Relaxed structures: Fm-3m Pt(100) on P43212 Y2Ge2O7(001)

13 cells of Pt(100) on 2 of Y2Ge2O7(001), with [05-1] along [110]; the film is strained by −4.2% and −4.2% in the plane and +5.7% along its normal. The learned potential PET-MAD placed the film on the substrate, for up to three pairs of terminations. DFT then relaxed up to 6 Å on each side of the interface, with the rest of the substrate held and the rest of the film rigid, and the same atoms of each slab alone.

The interface (Ge24O84Pt78Y24), relaxed in r2SCAN+rVV10:
210
Lattice="6.7994 6.7994 0 -6.7994 6.7994 0 0 0 46.08" pbc="T T F"
O -1.874 4.329 7.005
O -1.874 11.129 7.005
O -3.283 8.401 7.444
O 3.517 8.401 7.444
Y -2.643 6.213 7.709
Y 4.157 6.213 7.709
Ge -2.835 3.221 7.977
Ge -2.835 10.021 7.977
O -3.962 4.617 8.495
O 2.838 4.617 8.495
O -1.921 2.674 9.454
O -1.921 9.473 9.454
O -2.078 6.166 9.786
O 4.721 6.166 9.786
O 0.413 4.547 10.471
O 0.413 11.346 10.471
O -6.232 7.126 10.561
O 0.568 7.126 10.561
Y -4.297 5.666 10.675
Y 2.503 5.666 10.675
Ge -0.658 5.892 10.781
Ge -0.658 12.692 10.781
Y 0.832 2.493 11.05
Ge -2.7 9.151 11.006
Ge 4.099 9.151 11.006
Y 0.832 9.292 11.05
O 2.88 3.585 11.161
O 2.88 10.385 11.161
O -3.842 7.854 11.45
O 2.958 7.854 11.45
O -1.232 2.26 11.936
O -1.232 9.059 11.936
O -1.407 5.604 12.367
O 5.393 5.604 12.367
O -4.415 5.554 12.959
O 2.385 5.554 12.959
O 1.097 2.971 13.285
O 1.097 9.771 13.285
Y -4.401 7.645 13.823
Y 2.398 7.645 13.823
Ge 2.36 4.078 13.884
O -3.186 9.673 13.936
O 3.614 9.673 13.936
Ge 2.36 10.877 13.884
O 0.214 0.526 13.967
Ge -1.04 6.121 14.02
Ge 5.76 6.121 14.02
O 0.214 7.326 13.967
Y -1.001 2.555 14.081
Y -1.001 9.354 14.081
O -2.302 7.228 14.619
O 4.497 7.228 14.619
O -0.973 4.652 14.948
O -0.973 11.451 14.948
O -4.743 4.743 15.499
O 2.056 4.743 15.499
O -4.652 7.772 16.05
O 2.148 7.772 16.05
O -0.428 2.303 16.38
O -0.428 9.102 16.38
Y -2.554 7.801 16.918
Y 4.245 7.801 16.918
Ge 0.678 1.04 16.979
O -0.526 6.585 17.031
O 6.273 6.585 17.031
Ge 0.678 7.839 16.979
O -2.873 3.186 17.062
Ge -4.078 4.439 17.115
Ge 2.722 4.439 17.115
O -2.873 9.985 17.062
Y -0.845 4.401 17.176
Y -0.845 11.201 17.176
O -2.971 5.702 17.714
O 3.828 5.702 17.714
O 1.252 4.372 18.043
O 1.252 11.172 18.043
O 1.344 1.344 18.594
O 1.344 8.143 18.594
O -2.427 8.052 19.145
O 4.372 8.052 19.145
O -1.097 3.828 19.474
O -1.097 10.628 19.474
Y -2.398 5.954 20.012
Y 4.401 5.954 20.012
Ge -2.36 2.722 20.073
O -3.614 3.926 20.126
O 3.186 3.926 20.126
Ge -2.36 9.521 20.073
O -0.214 6.273 20.157
Ge -5.76 7.478 20.21
Ge 1.04 7.478 20.21
O -0.214 13.073 20.157
Y 1.001 4.245 20.271
Y 1.001 11.044 20.271
O -4.489 6.359 20.792
O 2.311 6.359 20.793
O 1.012 8.95 21.119
O 1.008 2.14 21.163
O -1.99 2.177 21.702
O -2.103 8.901 21.689
O -2.162 5.74 22.272
O 4.635 5.697 22.26
O 0.473 11.258 22.531
O 0.444 4.476 22.622
Y -4.299 5.905 23.016
Y 2.535 5.887 23.024
O -6.351 6.985 22.994
O 0.536 7.021 22.973
Ge -0.659 5.763 23.142
Ge -0.671 12.461 23.151
Ge -2.807 9.258 23.279
Ge 4.034 9.31 23.251
Y 0.903 9.137 23.379
O 2.804 10.537 23.436
Y 0.823 2.288 23.481
O 2.791 3.717 23.506
O 3.029 7.934 23.638
O -3.873 7.928 23.68
O -1.328 9.535 24.136
O -1.388 2.881 24.254
O -1.05 5.941 24.872
O -0.969 12.251 24.879
O 0.327 1.281 25.553
O 0.649 8.502 25.551
Ge -0.393 7.155 26.009
Y -0.849 10.195 26.19
Ge -0.221 13.367 26.327
Y -1.421 2.425 26.404
O 4.802 7.118 26.562
O 0.71 11.814 26.591
O -1.735 8.111 26.666
O 0.339 6.027 27.171
Pt 4.293 6.87 28.535
Pt 0.701 11.495 28.632
Pt 0.154 0.54 28.688
Pt 1.749 6.295 28.679
Pt -1.462 8.433 28.697
Pt 2.235 3.679 28.815
Pt -0.993 5.703 28.785
Pt 1.207 8.909 28.831
Pt 3.788 9.511 28.817
Pt -1.978 11.058 28.762
Pt -0.352 3.147 28.909
Pt -3.552 5.293 28.877
Pt -4.093 7.887 28.907
Pt 3.279 5.353 30.73
Pt 0.132 7.387 30.82
Pt 2.76 7.909 30.803
Pt -0.39 10.007 30.757
Pt -0.904 12.619 30.774
Pt -1.443 1.59 30.85
Pt 1.18 2.146 30.903
Pt -1.936 4.251 30.875
Pt 0.698 4.789 30.89
Pt -5.115 6.324 30.882
Pt -2.466 6.875 30.87
Pt -2.992 9.493 30.863
Pt 2.203 10.537 30.877
Pt 0.127 0.588 32.918
Pt -0.376 3.216 32.922
Pt 2.255 3.769 32.922
Pt -3.519 5.304 32.933
Pt -0.894 5.85 32.913
Pt 1.72 6.377 32.908
Pt 4.315 6.877 32.886
Pt -4.042 7.929 32.928
Pt -1.422 8.47 32.908
Pt 1.182 8.978 32.889
Pt 3.799 9.488 32.911
Pt -1.948 11.084 32.853
Pt 0.643 11.583 32.916
Pt -1.428 1.664 34.993
Pt 1.187 2.187 34.993
Pt -1.952 4.279 34.993
Pt 0.664 4.802 34.993
Pt 3.279 5.325 34.993
Pt -5.09 6.371 34.993
Pt -2.475 6.894 34.993
Pt 0.141 7.417 34.993
Pt 2.756 7.94 34.993
Pt -2.998 9.509 34.993
Pt -0.382 10.032 34.993
Pt 2.233 10.555 34.993
Pt -0.905 12.648 34.993
Pt 0.139 0.616 37.067
Pt -0.385 3.231 37.067
Pt 2.231 3.754 37.067
Pt -3.523 5.324 37.067
Pt -0.907 5.846 37.067
Pt 1.708 6.37 37.067
Pt 4.323 6.893 37.067
Pt -4.046 7.939 37.067
Pt -1.431 8.462 37.067
Pt 1.185 8.985 37.067
Pt 3.8 9.508 37.067
Pt -1.954 11.077 37.067
Pt 0.662 11.6 37.067
Pt -1.432 1.664 39.097
Pt 1.183 2.187 39.097
Pt -1.955 4.279 39.097
Pt 0.66 4.802 39.097
Pt 3.275 5.325 39.097
Pt -5.093 6.371 39.097
Pt -2.478 6.894 39.097
Pt 0.137 7.417 39.097
Pt 2.752 7.94 39.097
Pt -3.001 9.509 39.097
Pt -0.386 10.032 39.097
Pt 2.229 10.555 39.097
Pt -0.909 12.648 39.097

The strained slab of Fm-3m Pt(100) alone (Pt78), relaxed in r2SCAN+rVV10:
78
Lattice="6.7994 6.7994 0 -6.7994 6.7994 0 0 0 24" pbc="T T F"
Pt 0.136 0.626 6.847
Pt -0.388 3.241 6.846
Pt 2.228 3.764 6.847
Pt -3.525 5.333 6.847
Pt -0.91 5.856 6.846
Pt 1.705 6.379 6.847
Pt 4.321 6.902 6.847
Pt -4.048 7.948 6.846
Pt -1.434 8.471 6.847
Pt 1.182 8.994 6.847
Pt 3.797 9.517 6.847
Pt -1.956 11.086 6.847
Pt 0.659 11.61 6.847
Pt -1.432 1.671 8.879
Pt 1.183 2.194 8.879
Pt -1.955 4.286 8.879
Pt 0.66 4.809 8.879
Pt 3.275 5.332 8.879
Pt -5.093 6.378 8.879
Pt -2.478 6.901 8.879
Pt 0.137 7.424 8.879
Pt 2.752 7.947 8.879
Pt -3.001 9.516 8.879
Pt -0.386 10.04 8.879
Pt 2.229 10.562 8.879
Pt -0.909 12.655 8.879
Pt 0.139 0.624 10.947
Pt -0.384 3.239 10.947
Pt 2.231 3.762 10.947
Pt -3.522 5.331 10.947
Pt -0.907 5.854 10.947
Pt 1.708 6.377 10.947
Pt 4.323 6.9 10.947
Pt -4.045 7.946 10.947
Pt -1.43 8.469 10.947
Pt 1.185 8.992 10.947
Pt 3.8 9.515 10.947
Pt -1.953 11.084 10.947
Pt 0.662 11.607 10.947
Pt -1.428 1.668 13.03
Pt 1.187 2.191 13.03
Pt -1.951 4.283 13.03
Pt 0.664 4.806 13.03
Pt 3.279 5.329 13.03
Pt -5.09 6.375 13.03
Pt -2.474 6.898 13.03
Pt 0.141 7.421 13.03
Pt 2.756 7.944 13.03
Pt -2.997 9.513 13.03
Pt -0.382 10.036 13.03
Pt 2.233 10.559 13.03
Pt -0.905 12.652 13.03
Pt 0.139 0.62 15.105
Pt -0.384 3.235 15.105
Pt 2.231 3.759 15.105
Pt -3.523 5.328 15.105
Pt -0.907 5.851 15.105
Pt 1.708 6.374 15.105
Pt 4.323 6.897 15.105
Pt -4.046 7.943 15.105
Pt -1.43 8.466 15.105
Pt 1.185 8.989 15.105
Pt 3.8 9.512 15.105
Pt -1.954 11.081 15.105
Pt 0.662 11.604 15.105
Pt -1.432 1.668 17.135
Pt 1.183 2.191 17.135
Pt -1.955 4.283 17.135
Pt 0.66 4.806 17.135
Pt 3.275 5.329 17.135
Pt -5.093 6.375 17.135
Pt -2.478 6.898 17.135
Pt 0.137 7.421 17.135
Pt 2.752 7.944 17.135
Pt -3.001 9.513 17.135
Pt -0.386 10.036 17.135
Pt 2.229 10.559 17.135
Pt -0.909 12.652 17.135
